Relaxed structures from a DFT study of these cases:
- a 2-atom Cu cluster on α-cristobalite SiO2(101) with 4.9 F per nm²
- a single Cu adatom on α-cristobalite SiO2(101) with 4.9 F per nm²
- a 3-atom Cu cluster on α-cristobalite SiO2(101) with 4.9 F per nm²
- a 4-atom Cu cluster on α-cristobalite SiO2(101) with 4.9 F per nm²
- a 5-atom Cu cluster on α-cristobalite SiO2(101) with 4.9 F per nm²
- a 6-atom Cu cluster on α-cristobalite SiO2(101) with 4.9 F per nm²

They can include metastable forms and reference structures, such as a clean host or a free molecule. Learned potentials proposed many of the starting structures, and made any amorphous part.

A slab (Cu4F8H8O56Si32), relaxed in r2SCAN+rVV10 with the first 40 atoms held:
108
Lattice="12.8567 0 0 -2.0524 12.6918 0 0 0 26.7" pbc="T T F"
H 7.08 2.814 2
H 3.353 5.987 2
H -0.375 9.16 2
H 8.755 12.333 2
H 1.73 0.184 2.474
H 10.859 3.357 2.474
H 7.132 6.53 2.474
H 3.405 9.703 2.474
O 5.86 1.102 3.332
O 2.133 4.275 3.332
O 11.262 7.448 3.332
O 7.535 10.621 3.332
Si 6.589 2.542 3.355
Si 2.862 5.715 3.355
Si -0.866 8.888 3.355
Si 8.264 12.061 3.355
Si 2.254 0.294 3.843
O 9.267 0.518 3.774
Si 11.383 3.467 3.843
O 5.539 3.691 3.774
Si 7.656 6.64 3.843
O 1.812 6.864 3.774
Si 3.929 9.813 3.843
O 10.941 10.037 3.774
O 0 2.816 3.898
O 9.129 5.989 3.898
O 5.402 9.162 3.898
O 1.675 12.335 3.898
Si 5.232 0.017 4.345
O 2.383 1.84 4.29
Si 1.505 3.19 4.345
O 11.512 5.013 4.29
Si 10.634 6.363 4.345
O 7.785 8.186 4.29
Si 6.907 9.536 4.345
O 4.058 11.359 4.29
O 7.806 2.578 4.414
O 4.078 5.75 4.414
O 0.351 8.923 4.414
O 9.48 12.096 4.414
Si 9.103 1.719 4.847
Si 5.376 4.892 4.845
Si 1.649 8.064 4.845
Si 10.778 11.236 4.846
O 10.407 2.674 4.865
O 6.68 5.847 4.865
O 2.953 9.019 4.866
O -0.774 12.19 4.866
O 5.261 0.647 5.833
O 1.543 3.838 5.825
O 10.673 6.988 5.833
O 6.93 10.168 5.833
O 8.899 1.133 6.334
O 5.171 4.301 6.331
O 1.44 7.472 6.33
O 10.589 10.633 6.336
Si 4.694 0.383 7.32
O 0.206 2.135 7.26
Si 0.963 3.56 7.305
O 9.323 5.322 7.329
Si 10.103 6.735 7.319
O 5.607 8.471 7.312
Si 6.356 9.902 7.316
O 1.891 11.642 7.314
O 3.652 1.547 7.718
O -0.074 4.728 7.712
O 9.088 7.935 7.69
O 5.327 11.072 7.724
Si 9.501 1.304 7.828
Si 5.766 4.463 7.827
Si 2.043 7.629 7.822
Si -1.657 10.838 7.818
O 10.971 0.65 7.897
O 7.234 3.801 7.911
O 3.51 6.963 7.899
O -0.203 10.161 7.94
O 9.645 2.863 8.225
O 5.917 6.02 8.231
O 2.197 9.185 8.226
O -1.53 12.399 8.186
Si 12.48 1.04 8.294
Si 8.742 4.189 8.319
Si 5.017 7.35 8.308
Si 1.319 10.525 8.323
O 5.897 0.414 8.394
O 2.162 3.578 8.385
O 11.304 6.765 8.395
O 7.566 9.927 8.386
O 8.501 0.541 8.832
Si 3.476 2.742 8.792
O 4.767 3.701 8.832
Si -0.242 5.916 8.794
O 1.052 6.869 8.835
Si 8.873 9.093 8.787
O 10.182 10.068 8.845
Si 5.162 12.272 8.795
F 12.581 1.673 9.726
F 8.79 4.75 9.785
F 5.062 7.921 9.771
F 1.427 11.091 9.788
F 3.28 2.141 10.224
F -0.443 5.311 10.223
F 8.717 8.445 10.203
F 4.971 11.674 10.231
Cu 10.191 11.088 10.65
Cu 8.134 12.025 11.314
Cu -0.654 11.625 11.734
Cu 10.148 12.478 12.379

A slab (Cu4F8H8O56Si32), relaxed in r2SCAN+rVV10 with the first 40 atoms held:
108
Lattice="12.8567 0 0 -2.0524 12.6918 0 0 0 26.7" pbc="T T F"
H 7.08 2.814 2
H 3.353 5.987 2
H -0.375 9.16 2
H 8.755 12.333 2
H 1.73 0.184 2.474
H 10.859 3.357 2.474
H 7.132 6.53 2.474
H 3.405 9.703 2.474
O 5.86 1.102 3.332
O 2.133 4.275 3.332
O 11.262 7.448 3.332
O 7.535 10.621 3.332
Si 6.589 2.542 3.355
Si 2.862 5.715 3.355
Si -0.866 8.888 3.355
Si 8.264 12.061 3.355
Si 2.254 0.294 3.843
O 9.267 0.518 3.774
Si 11.383 3.467 3.843
O 5.539 3.691 3.774
Si 7.656 6.64 3.843
O 1.812 6.864 3.774
Si 3.929 9.813 3.843
O 10.941 10.037 3.774
O 0 2.816 3.898
O 9.129 5.989 3.898
O 5.402 9.162 3.898
O 1.675 12.335 3.898
Si 5.232 0.017 4.345
O 2.383 1.84 4.29
Si 1.505 3.19 4.345
O 11.512 5.013 4.29
Si 10.634 6.363 4.345
O 7.785 8.186 4.29
Si 6.907 9.536 4.345
O 4.058 11.359 4.29
O 7.806 2.578 4.414
O 4.078 5.75 4.414
O 0.351 8.923 4.414
O 9.48 12.096 4.414
Si 9.102 1.717 4.844
Si 5.376 4.892 4.847
Si 1.649 8.065 4.845
Si 10.779 11.238 4.848
O 10.407 2.671 4.868
O 6.68 5.847 4.865
O 2.953 9.02 4.866
O -0.773 12.191 4.865
O 5.261 0.653 5.83
O 1.545 3.836 5.826
O 10.663 6.997 5.832
O 6.94 10.167 5.832
O 8.895 1.113 6.331
O 5.179 4.298 6.333
O 1.447 7.47 6.33
O 10.582 10.655 6.338
Si 4.726 0.377 7.325
O 0.281 2.081 7.263
Si 0.99 3.531 7.31
O 9.35 5.292 7.302
Si 10.109 6.719 7.322
O 5.646 8.455 7.321
Si 6.399 9.883 7.323
O 1.967 11.618 7.342
O -0.073 4.668 7.735
O 9.068 7.873 7.746
O 5.356 11.048 7.734
Si 9.55 1.296 7.796
O 3.676 1.518 7.754
Si 5.783 4.452 7.827
Si 2.057 7.609 7.821
Si -1.654 10.799 7.827
O 11.017 0.644 7.854
O 7.251 3.787 7.902
O 3.532 6.956 7.879
O -0.176 10.151 7.872
O 9.662 2.85 8.191
O 5.933 6.006 8.24
Si 12.526 1.004 8.301
Si 8.761 4.175 8.299
Si 5.035 7.338 8.308
O 2.204 9.159 8.25
Si 1.328 10.505 8.317
O -1.513 12.347 8.258
O 5.969 0.444 8.359
O 2.199 3.576 8.377
O 11.327 6.734 8.378
O 7.614 9.93 8.377
O 8.578 0.489 8.839
Si 3.5 2.733 8.806
O 4.798 3.681 8.838
Si -0.228 5.88 8.793
O 1.077 6.82 8.823
Si 8.916 9.083 8.807
O 10.238 9.995 8.833
Si 5.185 12.251 8.784
F -0.254 1.657 9.725
F 8.818 4.746 9.765
F 5.063 7.909 9.771
F 1.359 11.067 9.784
F 3.289 2.156 10.245
F -0.437 5.303 10.233
F 8.7 8.492 10.242
F 4.981 11.697 10.234
Cu 9.547 0.564 10.69
Cu 8.981 11.554 11.359
Cu 9.5 2.647 11.793
Cu 10.882 0.91 12.435

A slab (Cu4F8H8O56Si32), relaxed in PBEsol with the first 40 atoms held:
108
Lattice="12.8567 0 0 -2.0524 12.6918 0 0 0 26.7" pbc="T T F"
H 7.08 2.814 2
H 3.353 5.987 2
H -0.375 9.16 2
H 8.755 12.333 2
H 1.73 0.184 2.474
H 10.859 3.357 2.474
H 7.132 6.53 2.474
H 3.405 9.703 2.474
O 5.86 1.102 3.332
O 2.133 4.275 3.332
O 11.262 7.448 3.332
O 7.535 10.621 3.332
Si 6.589 2.542 3.355
Si 2.862 5.715 3.355
Si -0.866 8.888 3.355
Si 8.264 12.061 3.355
Si 2.254 0.294 3.843
O 9.267 0.518 3.774
Si 11.383 3.467 3.843
O 5.539 3.691 3.774
Si 7.656 6.64 3.843
O 1.812 6.864 3.774
Si 3.929 9.813 3.843
O 10.941 10.037 3.774
O 0 2.816 3.898
O 9.129 5.989 3.898
O 5.402 9.162 3.898
O 1.675 12.335 3.898
Si 5.232 0.017 4.345
O 2.383 1.84 4.29
Si 1.505 3.19 4.345
O 11.512 5.013 4.29
Si 10.634 6.363 4.345
O 7.785 8.186 4.29
Si 6.907 9.536 4.345
O 4.058 11.359 4.29
O 7.806 2.578 4.414
O 4.078 5.75 4.414
O 0.351 8.923 4.414
O 9.48 12.096 4.414
Si 9.106 1.717 4.859
O 10.413 2.676 4.883
Si 5.382 4.893 4.854
O 6.688 5.851 4.881
Si 1.652 8.063 4.859
O 2.959 9.022 4.882
Si 10.781 11.237 4.858
O -0.768 12.194 4.882
O 5.239 0.642 5.848
O 1.539 3.81 5.849
O 6.935 10.164 5.844
O 10.658 6.973 5.851
O 5.195 4.295 6.344
O 8.9 1.134 6.356
O 1.45 7.474 6.355
O 10.578 10.644 6.352
O 0.221 2.094 7.327
Si 0.973 3.529 7.341
O 5.636 8.454 7.342
Si 6.381 9.893 7.343
O 1.917 11.599 7.35
Si 4.706 0.35 7.352
O 9.391 5.268 7.404
Si 10.124 6.715 7.358
O 3.638 1.486 7.803
Si 5.797 4.463 7.845
O -0.074 4.694 7.751
O 9.069 7.873 7.762
Si -1.664 10.793 7.85
O 5.328 11.049 7.756
O 10.99 0.583 7.91
Si 9.518 1.255 7.855
O 7.266 3.782 7.933
O 3.539 6.942 7.917
Si 2.068 7.613 7.854
O -0.199 10.106 7.921
Si 12.494 0.981 8.343
O 9.677 2.807 8.306
O 5.965 6.019 8.252
O 2.215 9.163 8.302
O -1.497 12.347 8.279
O 5.929 0.41 8.408
O 2.167 3.554 8.435
Si 8.773 4.136 8.372
O 11.347 6.779 8.417
Si 5.044 7.34 8.352
O 7.599 9.938 8.411
Si 1.307 10.495 8.361
Si 3.497 2.728 8.831
O 4.782 3.687 8.824
Si -0.219 5.897 8.83
Si 8.902 9.081 8.831
Si 5.172 12.244 8.848
O 8.558 0.461 8.878
O 1.097 6.827 8.879
O 10.207 10.031 8.878
F 12.527 1.554 9.814
F 5.075 7.915 9.824
F 1.327 11.068 9.832
F 8.836 4.713 9.87
F 3.331 2.205 10.324
F -0.444 5.306 10.272
F 8.694 8.497 10.278
F 4.959 11.605 10.275
Cu 7.277 4.015 11.3
Cu 7.105 1.694 11.464
Cu 5.274 3.116 11.703
Cu 5.494 5.428 11.835

A slab (Cu4F8H8O56Si32), relaxed in rev-vdW-DF2 with the first 40 atoms held:
108
Lattice="12.8567 0 0 -2.0524 12.6918 0 0 0 26.7" pbc="T T F"
H 7.08 2.814 2
H 3.353 5.987 2
H -0.375 9.16 2
H 8.755 12.333 2
H 1.73 0.184 2.474
H 10.859 3.357 2.474
H 7.132 6.53 2.474
H 3.405 9.703 2.474
O 5.86 1.102 3.332
O 2.133 4.275 3.332
O 11.262 7.448 3.332
O 7.535 10.621 3.332
Si 6.589 2.542 3.355
Si 2.862 5.715 3.355
Si -0.866 8.888 3.355
Si 8.264 12.061 3.355
Si 2.254 0.294 3.843
O 9.267 0.518 3.774
Si 11.383 3.467 3.843
O 5.539 3.691 3.774
Si 7.656 6.64 3.843
O 1.812 6.864 3.774
Si 3.929 9.813 3.843
O 10.941 10.037 3.774
O 0 2.816 3.898
O 9.129 5.989 3.898
O 5.402 9.162 3.898
O 1.675 12.335 3.898
Si 5.232 0.017 4.345
O 2.383 1.84 4.29
Si 1.505 3.19 4.345
O 11.512 5.013 4.29
Si 10.634 6.363 4.345
O 7.785 8.186 4.29
Si 6.907 9.536 4.345
O 4.058 11.359 4.29
O 7.806 2.578 4.414
O 4.078 5.75 4.414
O 0.351 8.923 4.414
O 9.48 12.096 4.414
Si 9.104 1.715 4.866
O 10.415 2.675 4.892
Si 5.378 4.889 4.863
O 6.689 5.848 4.891
Si 1.651 8.06 4.866
O 2.961 9.021 4.891
Si 10.779 11.234 4.864
O -0.767 12.194 4.891
O 5.254 0.653 5.845
O 1.537 3.825 5.845
O 10.662 6.989 5.848
O 6.941 10.172 5.843
O 8.889 1.12 6.36
O 5.171 4.283 6.351
O 1.44 7.457 6.358
O 10.567 10.628 6.355
Si 4.689 0.367 7.341
O 0.213 2.1 7.318
Si 0.959 3.544 7.336
Si 10.099 6.72 7.346
O 5.627 8.44 7.317
Si 6.362 9.891 7.335
O 1.899 11.608 7.326
O 9.364 5.267 7.357
O -0.101 4.708 7.736
O 9.034 7.878 7.744
O 5.296 11.046 7.731
O 3.618 1.515 7.756
O 10.984 0.571 7.916
Si 9.509 1.247 7.862
O 7.251 3.749 7.927
Si 5.778 4.436 7.855
O 3.532 6.919 7.925
Si 2.061 7.603 7.859
O -0.202 10.09 7.924
Si -1.67 10.781 7.854
Si 12.493 0.979 8.337
O 9.675 2.809 8.299
Si 8.761 4.138 8.347
O 5.965 5.998 8.262
Si 5.044 7.326 8.342
O 2.227 9.163 8.28
Si 1.31 10.495 8.345
O -1.494 12.343 8.267
O 5.899 0.418 8.421
O 2.155 3.582 8.432
O 11.307 6.778 8.429
O 7.567 9.94 8.424
Si 3.468 2.723 8.835
Si -0.247 5.9 8.834
Si 8.877 9.078 8.832
Si 5.146 12.235 8.836
O 8.531 0.461 8.881
O 4.773 3.67 8.858
O 1.069 6.838 8.886
O 10.188 10.025 8.881
F 12.529 1.559 9.812
F 8.794 4.738 9.836
F 5.087 7.924 9.81
F 1.341 11.078 9.819
F 3.263 2.128 10.29
F -0.469 5.286 10.272
F 8.675 8.467 10.275
F 4.932 11.589 10.263
Cu 7.145 4.077 11.403
Cu 7.215 1.732 11.746
Cu 5.236 5.375 11.977
Cu 5.311 3.04 12.221

A slab (Cu4F8H8O56Si32), relaxed in PBEsol with the first 40 atoms held:
108
Lattice="12.8567 0 0 -2.0524 12.6918 0 0 0 26.7" pbc="T T F"
H 7.08 2.814 2
H 3.353 5.987 2
H -0.375 9.16 2
H 8.755 12.333 2
H 1.73 0.184 2.474
H 10.859 3.357 2.474
H 7.132 6.53 2.474
H 3.405 9.703 2.474
O 5.86 1.102 3.332
O 2.133 4.275 3.332
O 11.262 7.448 3.332
O 7.535 10.621 3.332
Si 6.589 2.542 3.355
Si 2.862 5.715 3.355
Si -0.866 8.888 3.355
Si 8.264 12.061 3.355
Si 2.254 0.294 3.843
O 9.267 0.518 3.774
Si 11.383 3.467 3.843
O 5.539 3.691 3.774
Si 7.656 6.64 3.843
O 1.812 6.864 3.774
Si 3.929 9.813 3.843
O 10.941 10.037 3.774
O 0 2.816 3.898
O 9.129 5.989 3.898
O 5.402 9.162 3.898
O 1.675 12.335 3.898
Si 5.232 0.017 4.345
O 2.383 1.84 4.29
Si 1.505 3.19 4.345
O 11.512 5.013 4.29
Si 10.634 6.363 4.345
O 7.785 8.186 4.29
Si 6.907 9.536 4.345
O 4.058 11.359 4.29
O 7.806 2.578 4.414
O 4.078 5.75 4.414
O 0.351 8.923 4.414
O 9.48 12.096 4.414
Si 9.106 1.719 4.859
O 10.413 2.676 4.881
Si 5.379 4.891 4.858
O 6.686 5.849 4.881
Si 1.652 8.063 4.857
O 2.959 9.021 4.882
Si 10.781 11.235 4.862
O -0.768 12.191 4.882
O 5.261 0.641 5.845
O 1.543 3.832 5.837
O 10.673 6.984 5.845
O 6.931 10.162 5.845
O 8.899 1.137 6.356
O 5.174 4.306 6.354
O 1.442 7.475 6.352
O 10.59 10.643 6.366
Si 4.7 0.393 7.345
O 0.201 2.144 7.307
Si 0.97 3.569 7.33
Si 10.113 6.75 7.345
Si 6.364 9.912 7.341
O 9.321 5.338 7.382
O 5.604 8.483 7.362
O 1.888 11.652 7.361
O 3.658 1.569 7.734
O -0.068 4.748 7.729
O 9.103 7.966 7.706
O 5.333 11.094 7.741
O 10.973 0.638 7.932
Si 9.505 1.315 7.856
O 7.241 3.793 7.944
Si 5.774 4.474 7.856
O 3.517 6.951 7.93
Si 2.052 7.636 7.85
Si -1.649 10.85 7.856
O -0.199 10.149 7.979
O -1.508 12.413 8.23
Si 12.478 1.047 8.349
O 9.666 2.876 8.263
O 5.942 6.032 8.27
O 2.222 9.195 8.259
O 5.905 0.444 8.424
O 2.171 3.607 8.416
Si 8.745 4.196 8.372
O 11.316 6.793 8.426
Si 5.02 7.354 8.362
O 7.575 9.955 8.418
Si 1.324 10.529 8.376
Si 3.484 2.757 8.825
Si -0.232 5.927 8.828
Si 8.877 9.106 8.831
Si 5.167 12.285 8.831
O 8.507 0.563 8.881
O 4.779 3.72 8.88
O 1.065 6.886 8.885
O 10.194 10.085 8.907
F 12.561 1.67 9.794
F 5.054 7.906 9.84
F 8.782 4.737 9.854
F 1.425 11.072 9.857
F 8.704 8.428 10.24
F 3.282 2.153 10.264
F -0.443 5.318 10.263
F 4.957 11.679 10.27
Cu 10.205 11.048 10.726
Cu 8.142 11.919 11.458
Cu -0.655 11.538 11.864
Cu 10.149 12.361 12.524

A slab (Cu4F8H8O56Si32), relaxed in rev-vdW-DF2 with the first 40 atoms held:
108
Lattice="12.8567 0 0 -2.0524 12.6918 0 0 0 26.7" pbc="T T F"
H 7.08 2.814 2
H 3.353 5.987 2
H -0.375 9.16 2
H 8.755 12.333 2
H 1.73 0.184 2.474
H 10.859 3.357 2.474
H 7.132 6.53 2.474
H 3.405 9.703 2.474
O 5.86 1.102 3.332
O 2.133 4.275 3.332
O 11.262 7.448 3.332
O 7.535 10.621 3.332
Si 6.589 2.542 3.355
Si 2.862 5.715 3.355
Si -0.866 8.888 3.355
Si 8.264 12.061 3.355
Si 2.254 0.294 3.843
O 9.267 0.518 3.774
Si 11.383 3.467 3.843
O 5.539 3.691 3.774
Si 7.656 6.64 3.843
O 1.812 6.864 3.774
Si 3.929 9.813 3.843
O 10.941 10.037 3.774
O 0 2.816 3.898
O 9.129 5.989 3.898
O 5.402 9.162 3.898
O 1.675 12.335 3.898
Si 5.232 0.017 4.345
O 2.383 1.84 4.29
Si 1.505 3.19 4.345
O 11.512 5.013 4.29
Si 10.634 6.363 4.345
O 7.785 8.186 4.29
Si 6.907 9.536 4.345
O 4.058 11.359 4.29
O 7.806 2.578 4.414
O 4.078 5.75 4.414
O 0.351 8.923 4.414
O 9.48 12.096 4.414
Si 9.105 1.716 4.865
O 10.415 2.675 4.891
Si 5.377 4.888 4.865
O 6.688 5.848 4.891
Si 1.65 8.06 4.864
O 2.961 9.02 4.892
Si 10.779 11.233 4.867
O -0.767 12.191 4.893
O 5.261 0.658 5.842
O 1.54 3.842 5.838
O 10.68 6.994 5.843
O 6.931 10.176 5.844
O 8.889 1.118 6.358
O 5.163 4.289 6.357
O 1.431 7.455 6.354
O 10.579 10.628 6.369
Si 4.675 0.393 7.332
O 0.189 2.135 7.292
Si 0.95 3.572 7.326
Si 10.096 6.75 7.336
O 5.6 8.469 7.335
Si 6.345 9.914 7.334
O 1.872 11.639 7.317
O 9.314 5.326 7.355
O 3.618 1.56 7.724
O -0.102 4.745 7.724
O 9.073 7.963 7.686
O 5.299 11.086 7.734
O 10.967 0.605 7.937
Si 9.498 1.292 7.861
O 7.24 3.766 7.943
Si 5.77 4.45 7.861
O 3.515 6.926 7.929
Si 2.048 7.616 7.853
Si -1.659 10.828 7.862
O -0.205 10.125 7.986
O 2.229 9.182 8.247
O -1.505 12.395 8.24
Si 12.477 1.032 8.338
O 9.676 2.859 8.255
O 5.947 6.015 8.268
Si 5.024 7.341 8.348
O 5.871 0.439 8.429
O 2.145 3.608 8.425
Si 8.75 4.182 8.357
O 11.29 6.797 8.435
O 7.552 9.96 8.424
Si 1.327 10.52 8.353
Si 3.457 2.745 8.828
Si -0.258 5.924 8.834
Si 8.856 9.099 8.823
Si 5.135 12.277 8.833
O 8.486 0.548 8.884
O 4.765 3.698 8.883
O 1.051 6.874 8.889
O 10.172 10.083 8.918
F 12.556 1.655 9.789
F 8.794 4.743 9.839
F 5.062 7.917 9.824
F 1.451 11.095 9.825
F 8.679 8.406 10.229
F 3.251 2.125 10.265
F -0.47 5.3 10.268
F 4.927 11.656 10.271
Cu 10.213 11.018 10.825
Cu 8.123 11.887 11.604
Cu -0.613 11.488 11.98
Cu 10.153 12.228 12.729

A slab (Cu5F8H8O56Si32, net moment 1 μB), relaxed in r2SCAN+rVV10 with the first 40 atoms held:
109
Lattice="12.8567 0 0 -2.0524 12.6918 0 0 0 26.7" pbc="T T F"
H 7.08 2.814 2
H 3.353 5.987 2
H -0.375 9.16 2
H 8.755 12.333 2
H 1.73 0.184 2.474
H 10.859 3.357 2.474
H 7.132 6.53 2.474
H 3.405 9.703 2.474
O 5.86 1.102 3.332
O 2.133 4.275 3.332
O 11.262 7.448 3.332
O 7.535 10.621 3.332
Si 6.589 2.542 3.355
Si 2.862 5.715 3.355
Si -0.866 8.888 3.355
Si 8.264 12.061 3.355
Si 2.254 0.294 3.843
O 9.267 0.518 3.774
Si 11.383 3.467 3.843
O 5.539 3.691 3.774
Si 7.656 6.64 3.843
O 1.812 6.864 3.774
Si 3.929 9.813 3.843
O 10.941 10.037 3.774
O 0 2.816 3.898
O 9.129 5.989 3.898
O 5.402 9.162 3.898
O 1.675 12.335 3.898
Si 5.232 0.017 4.345
O 2.383 1.84 4.29
Si 1.505 3.19 4.345
O 11.512 5.013 4.29
Si 10.634 6.363 4.345
O 7.785 8.186 4.29
Si 6.907 9.536 4.345
O 4.058 11.359 4.29
O 7.806 2.578 4.414
O 4.078 5.75 4.414
O 0.351 8.923 4.414
O 9.48 12.096 4.414
Si 9.103 1.718 4.847
Si 5.376 4.892 4.847
Si 1.649 8.065 4.846
Si 10.779 11.238 4.847
O 10.407 2.671 4.868
O 6.68 5.847 4.865
O 2.953 9.02 4.866
O -0.773 12.191 4.865
O 5.253 0.657 5.827
O 1.548 3.843 5.822
O 10.654 6.992 5.834
O 6.948 10.165 5.83
O 8.906 1.122 6.342
O 5.178 4.298 6.333
O 1.447 7.474 6.331
O 10.578 10.651 6.334
O 0.246 2.116 7.25
Si 4.712 0.402 7.323
Si 0.976 3.558 7.303
O 9.334 5.314 7.336
Si 10.099 6.739 7.329
O 5.628 8.485 7.336
Si 6.393 9.905 7.32
O 1.948 11.647 7.361
O 3.667 1.554 7.736
O -0.076 4.71 7.713
O 9.071 7.911 7.739
O 5.356 11.089 7.688
Si 9.545 1.311 7.815
Si 5.774 4.467 7.828
Si 2.053 7.627 7.824
Si -1.659 10.814 7.821
O 11.01 0.658 7.899
O 7.24 3.797 7.915
O 3.526 6.97 7.889
O -0.185 10.159 7.876
O 9.647 2.862 8.22
O 5.932 6.026 8.221
O 2.203 9.181 8.237
O -1.505 12.371 8.22
O 5.963 0.479 8.346
Si 12.532 1.025 8.293
Si 8.745 4.191 8.328
Si 5.031 7.353 8.316
Si 1.317 10.519 8.325
O 2.176 3.592 8.38
O 11.319 6.762 8.384
O 7.602 9.959 8.383
Si 3.485 2.757 8.803
O 4.777 3.714 8.84
Si -0.235 5.906 8.79
O 1.067 6.85 8.83
Si 8.909 9.115 8.809
O 10.221 10.042 8.839
Si 5.162 12.264 8.767
O 8.563 0.499 8.852
F -0.191 1.667 9.721
F 8.795 4.747 9.796
F 5.065 7.904 9.786
F 1.34 11.064 9.798
F 3.279 2.162 10.235
F -0.44 5.306 10.22
F 8.696 8.516 10.241
F 4.918 11.659 10.187
Cu 9.415 0.492 10.728
Cu 8.585 11.412 11.75
Cu 11.173 0.988 12.099
Cu 9.219 2.3 12.263
Cu 9.094 0.048 12.972

A slab (Cu5F8H8O56Si32, net moment 1 μB), relaxed in r2SCAN+rVV10 with the first 40 atoms held:
109
Lattice="12.8567 0 0 -2.0524 12.6918 0 0 0 26.7" pbc="T T F"
H 7.08 2.814 2
H 3.353 5.987 2
H -0.375 9.16 2
H 8.755 12.333 2
H 1.73 0.184 2.474
H 10.859 3.357 2.474
H 7.132 6.53 2.474
H 3.405 9.703 2.474
O 5.86 1.102 3.332
O 2.133 4.275 3.332
O 11.262 7.448 3.332
O 7.535 10.621 3.332
Si 6.589 2.542 3.355
Si 2.862 5.715 3.355
Si -0.866 8.888 3.355
Si 8.264 12.061 3.355
Si 2.254 0.294 3.843
O 9.267 0.518 3.774
Si 11.383 3.467 3.843
O 5.539 3.691 3.774
Si 7.656 6.64 3.843
O 1.812 6.864 3.774
Si 3.929 9.813 3.843
O 10.941 10.037 3.774
O 0 2.816 3.898
O 9.129 5.989 3.898
O 5.402 9.162 3.898
O 1.675 12.335 3.898
Si 5.232 0.017 4.345
O 2.383 1.84 4.29
Si 1.505 3.19 4.345
O 11.512 5.013 4.29
Si 10.634 6.363 4.345
O 7.785 8.186 4.29
Si 6.907 9.536 4.345
O 4.058 11.359 4.29
O 7.806 2.578 4.414
O 4.078 5.75 4.414
O 0.351 8.923 4.414
O 9.48 12.096 4.414
Si 9.103 1.719 4.846
Si 5.376 4.891 4.847
Si 1.649 8.064 4.847
Si 10.778 11.238 4.847
O 10.408 2.674 4.866
O 6.681 5.846 4.865
O 2.952 9.018 4.867
O -0.775 12.193 4.865
O 5.253 0.648 5.833
O 1.548 3.818 5.831
O 10.655 7.002 5.828
O 6.949 10.188 5.823
O 8.901 1.128 6.331
O 5.174 4.304 6.334
O 1.452 7.467 6.34
O 10.579 10.644 6.333
Si 4.695 0.396 7.327
O 0.223 2.141 7.337
Si 0.989 3.561 7.319
Si 10.109 6.748 7.322
O 5.643 8.466 7.257
Si 6.377 9.906 7.304
O 1.875 11.664 7.33
O 9.392 5.303 7.357
O 3.668 1.57 7.736
O -0.047 4.747 7.683
O 9.066 7.902 7.734
O 5.326 11.06 7.712
Si 9.506 1.283 7.823
Si 5.791 4.47 7.822
Si 2.087 7.659 7.814
Si -1.682 10.814 7.828
O 10.978 0.626 7.893
O 7.263 3.81 7.882
O 3.551 7.003 7.906
O -0.216 10.145 7.918
O 9.655 2.838 8.236
O 5.947 6.027 8.219
O 2.192 9.211 8.213
O -1.525 12.372 8.222
Si 12.483 1.008 8.316
Si 8.766 4.175 8.324
Si 5.074 7.372 8.296
Si 1.29 10.54 8.324
O 5.912 0.417 8.385
O 2.194 3.615 8.387
O 11.355 6.819 8.353
O 7.576 9.941 8.382
O 8.518 0.509 8.83
Si 3.503 2.771 8.808
O 4.81 3.705 8.841
Si -0.243 5.918 8.765
O 1.1 6.852 8.85
Si 8.886 9.105 8.802
O 10.178 10.061 8.841
Si 5.165 12.255 8.789
F 5.205 8.002 9.729
F 12.519 1.559 9.787
F 8.793 4.721 9.796
F 1.343 11.102 9.79
F 3.291 2.173 10.24
F -0.476 5.306 10.184
F 8.68 8.508 10.233
F 4.961 11.655 10.22
Cu 1.884 6.959 10.746
Cu 3.125 5.31 11.926
Cu 3.569 7.617 12.141
Cu 1.56 8.854 12.151
Cu 1.49 6.653 13
